Relaxed surfaces of SiGeHg2P4 (I-42m)

Miller indices refer to the conventional cell with roughly a = 5.5 Å, c = 11.2 Å. A slab's termination, or an adsorbate's site, needn't be the most stable one. Unless it was free, the lattice is the bulk crystal's, which may come from another functional.

A (001) slab (3 Ge, 6 Hg, 12 P and 3 Si atoms), relaxed in r2SCAN+rVV10:
24
Lattice="5.4183 0 0 0 5.4183 0 0 0 31.7895" pbc="T T F"
Hg 0 2.709 8.042
P 3.842 1.03 8.619
P 1.577 4.388 8.619
Si 0 0 9.997
Ge 2.709 2.709 9.999
P 1.284 1.344 11.331
P 4.134 4.074 11.331
Hg 2.709 0 12.904
Hg 0 2.709 12.998
P 4.011 1.38 14.576
P 1.408 4.038 14.576
Ge 0 0 15.895
Si 2.709 2.709 15.895
P 1.408 1.38 17.213
P 4.011 4.038 17.213
Hg 0 2.709 18.792
Hg 2.709 0 18.885
P 4.134 1.344 20.458
P 1.284 4.074 20.458
Si 0 0 21.793
Ge 2.709 2.709 21.79
P 1.577 1.03 23.171
P 3.842 4.388 23.171
Hg 0 2.709 23.747

A (215) slab (7 Ge, 14 Hg, 28 P and 7 Si atoms), relaxed in r2SCAN+rVV10 with the first 21 atoms held:
56
Lattice="10.3926 0 0 -3.3304 9.8445 0 0 0 26.0704" pbc="T T F"
Si 3.33 5.066 10.982
P 8.054 0.997 11.315
Hg 5.702 1.874 11.404
P 6.942 7.716 11.468
Ge 4.743 8.526 11.826
P -0.967 4.356 12.135
Hg 7.114 5.334 12.248
P 1.21 1.347 12.386
Si 9.486 2.142 12.67
P 0.487 7.917 13.003
Hg -1.866 8.794 13.092
P 2.705 4.791 13.156
Ge 0.506 5.602 13.514
P 5.188 1.432 13.823
Hg 2.877 2.409 13.936
P 4.035 8.267 14.074
Si 1.918 9.062 14.358
P 6.642 4.992 14.691
P 8.86 1.867 14.844
Hg 4.289 5.869 14.78
Ge 6.661 2.677 15.202
P 6.534 1.182 7.305
P 7.507 3.221 7.584
P 6.232 6.979 7.74
P 3.782 3.596 7.824
Hg 4.422 8.764 8.144
P 0.706 0.372 8.51
Si 4.801 1.715 8.533
Ge 5.816 4.714 8.61
P -0.83 7.138 8.652
Hg 9.058 1.773 9.02
Si 7.567 8.009 9.294
P 2.181 3.849 9.373
Hg -0.782 4.954 9.716
P 3.946 0.492 10.064
Ge 1.881 1.546 10.166
P 3.366 7.263 10.31
Hg 0.883 7.693 10.402
P 5.409 4.277 10.857
P -2.328 8.468 15.51
Hg 5.717 9.283 15.705
P -0.234 5.336 15.753
Si 8.093 6.268 15.97
Hg 0.285 2.899 16.203
P 2.496 2.007 16.472
P 1.194 8.854 16.468
Hg 1.718 6.465 16.891
Ge -0.997 9.526 17.307
P 5.92 2.259 17.402
P 3.827 5.346 17.36
Hg 3.15 9.559 17.735
Ge 5.427 6.886 18.042
Si 3.831 3.061 18.06
Hg 7.178 4.077 18.244
P 7.724 6.396 18.241
P 5.362 9.063 18.455

A (102) slab (6 Ge, 12 Hg, 24 P and 6 Si atoms), relaxed in r2SCAN+rVV10:
48
Lattice="5.4183 0 0 0 15.9962 0 0 0 24.3696" pbc="T T F"
P 1.594 3.75 6.765
P 1.628 11.697 6.804
P 1.076 0.162 7.225
P 1.147 8.217 7.182
Hg 2.347 6.008 7.455
Hg 2.335 13.984 7.465
Ge 2.491 1.931 7.758
Si 2.471 9.93 7.756
Hg 0.085 4.052 8.821
Hg 0.064 12.054 8.808
P 4.24 1.899 9.243
P 4.157 9.938 9.175
P 4.09 6.103 9.316
Ge 0.075 7.98 9.271
P 4.153 14.165 9.253
Si 0.077 15.985 9.256
P 1.455 0.075 11.081
P 1.377 4.382 11.144
P 1.543 8.022 11.143
Si 2.823 6.128 11.234
P 1.293 12.324 11.188
Ge 2.813 14.124 11.23
Hg 2.688 2.279 11.261
Hg 2.687 10.276 11.268
Hg 5.397 0.213 13.108
Ge 0.104 4.364 13.139
Hg 5.396 8.213 13.101
Si 0.114 12.36 13.135
P 4.002 6.164 13.181
P 4.252 10.466 13.227
P 4.086 14.107 13.226
P 4.164 2.418 13.289
P 1.53 0.593 15.127
Si 2.786 2.503 15.114
P 1.444 4.323 15.116
Ge 2.784 10.508 15.098
P 1.381 12.385 15.054
P 1.448 8.551 15.195
Hg 2.794 14.437 15.548
Hg 2.773 6.434 15.562
Ge 5.2 0.561 16.611
Si 5.18 8.558 16.614
Hg 5.044 4.504 16.904
Hg 5.056 12.48 16.915
P 3.785 2.33 17.145
P 3.856 10.272 17.187
P 4.338 6.792 17.566
P 4.304 14.738 17.605

A (217) slab (8 Ge, 16 Hg, 32 P and 8 Si atoms), relaxed in r2SCAN+rVV10 with the first 28 atoms held:
64
Lattice="10.3926 0 0 -1.4124 12.033 0 0 0 26.2815" pbc="T T F"
Hg 0.052 8.545 10.925
P 2.404 9.378 11.213
Ge 5.248 4.276 11.27
P 7.448 5.162 11.287
Hg 0.052 0.006 11.615
P 2.363 0.941 11.924
Si 3.836 7.77 11.961
P 5.953 8.61 12.037
Hg 9.032 3.5 12.306
P 0.992 4.333 12.595
P 6.035 0.116 12.668
Ge 2.423 11.263 12.651
Hg 7.62 6.994 12.996
Si 2.423 2.724 13.342
P -0.461 7.928 13.305
P 4.541 3.565 13.418
Hg 6.207 10.488 13.687
Ge 1.011 6.218 14.032
P 3.21 7.104 14.049
P 8.56 11.321 13.976
Hg 6.207 1.949 14.378
P 8.519 2.883 14.686
Si -0.401 9.712 14.723
P 1.716 10.553 14.8
Hg 4.795 5.442 15.068
Ge 9.991 1.173 15.413
P 1.798 2.059 15.43
P 7.147 6.275 15.357
P 0.465 11.67 7.506
P 8.452 0.098 7.623
P 0.657 3.202 8.188
P 7.091 3.625 8.211
Si 8.93 11.144 8.324
Ge 9.004 2.27 8.706
P -0.75 6.774 8.931
P 5.717 7.095 8.862
P 5.38 11.24 8.904
Hg 1.847 10.439 9.043
Si 7.654 5.774 9.23
Hg 2.06 1.723 9.528
P 5.51 2.616 9.532
Ge 6.372 9.236 9.887
Hg 0.543 4.965 10.085
P 8.578 9.955 10.1
P 4.091 6.196 10.216
Si 6.651 0.829 10.596
P 8.705 1.558 10.871
Hg 3.608 9.116 15.452
Si 8.575 4.728 16.072
P 0.435 5.272 16.116
Hg 3.663 0.502 16.217
P 5.781 9.74 16.228
P -1.047 9.51 16.88
Si 5.902 11.819 16.911
P 5.808 1.357 16.978
Hg 2.592 3.828 16.96
Hg 0.085 7.437 17.026
Ge 7.299 8.022 17.17
P 9.41 0.26 17.542
P 4.414 5.177 17.632
Hg 8.916 2.489 18.329
P 8.02 4.691 18.256
Ge 5.822 3.559 18.557
Hg 0.672 11.842 18.593

A (114) slab (5 Ge, 10 Hg, 20 P and 5 Si atoms), relaxed in r2SCAN+rVV10 with the first 12 atoms held:
40
Lattice="7.6626 0 0 3.8313 9.6606 0 0 0 25.806" pbc="T T F"
Hg 1.916 0.816 11.736
Hg 5.747 0.816 11.736
P 1.971 3.324 11.858
P 5.691 3.324 11.858
P 7.663 6.492 12.747
P 3.831 6.404 12.815
Si 3.831 4.127 12.903
Ge 7.663 4.127 12.903
Hg 5.747 7.437 14.07
Hg 9.578 7.437 14.07
P 1.86 0.285 14.191
P 5.803 0.285 14.191
P 5.649 9.637 6.952
Hg 5.76 7.396 7.691
P 9.587 8.591 7.704
P 7.505 2.485 7.891
P 3.92 2.599 7.856
Ge 3.833 0.347 8.337
Si 7.609 0.307 8.357
P 9.539 6.777 9.115
Hg 1.881 3.108 9.248
Hg 5.719 3.432 9.344
P 5.842 6.073 9.676
P 3.872 9.429 10.536
Ge 3.829 7.116 10.573
Si 7.69 7.157 10.569
P 7.621 9.383 10.591
P 7.678 3.367 15.137
P 3.885 3.454 15.084
Ge 3.866 1.083 15.245
Si 7.63 1.087 15.276
Hg 1.948 4.627 16.093
Hg 5.827 4.722 16.093
P 9.551 6.972 16.669
P 5.663 7.062 16.698
Si 7.64 7.861 17.349
P 4.206 0.381 17.524
P 7.225 0.711 17.453
Hg 1.893 0.871 17.881
Ge 3.683 7.952 18.043

A (114) slab (5 Ge, 10 Hg, 20 P and 5 Si atoms), relaxed in r2SCAN+rVV10 with the first 16 atoms held:
40
Lattice="7.6626 0 0 3.8313 9.6606 0 0 0 24.6394" pbc="T T F"
P 7.663 5.949 10.414
P 3.831 5.86 10.482
Si 3.831 3.583 10.57
Ge 7.663 3.583 10.57
Hg 5.747 6.894 11.736
Hg 9.578 6.894 11.736
P 5.691 9.402 11.858
P 9.634 9.402 11.858
P 3.831 2.91 12.747
P 7.663 2.821 12.815
Ge 3.831 0.544 12.903
Si 7.663 0.544 12.903
Hg 1.916 3.855 14.07
Hg 5.747 3.855 14.07
P 5.803 6.363 14.191
P 9.523 6.363 14.191
P 5.808 6.303 6.847
P 9.509 6.306 6.856
Hg 1.924 4.111 7.739
Hg 5.731 4.111 7.74
P 3.824 9.091 7.894
P 7.66 8.998 7.957
Ge 3.832 6.839 8.176
Si 7.653 6.819 8.201
Hg 5.731 9.645 9.348
Hg 9.584 9.633 9.361
P 1.981 2.607 9.605
P 5.68 2.604 9.604
P 11.407 9.569 15.1
Ge 3.752 7.199 15.224
P 7.759 9.413 15.154
Si 7.742 7.125 15.274
Hg 1.981 0.9 16.041
Hg 5.713 1.274 16.105
P 1.652 3.206 16.726
P 5.547 3.614 16.759
Si 3.476 4.356 16.98
P 3.004 6.505 17.45
P 8.411 6.666 17.453
Ge 7.646 4.367 18.064
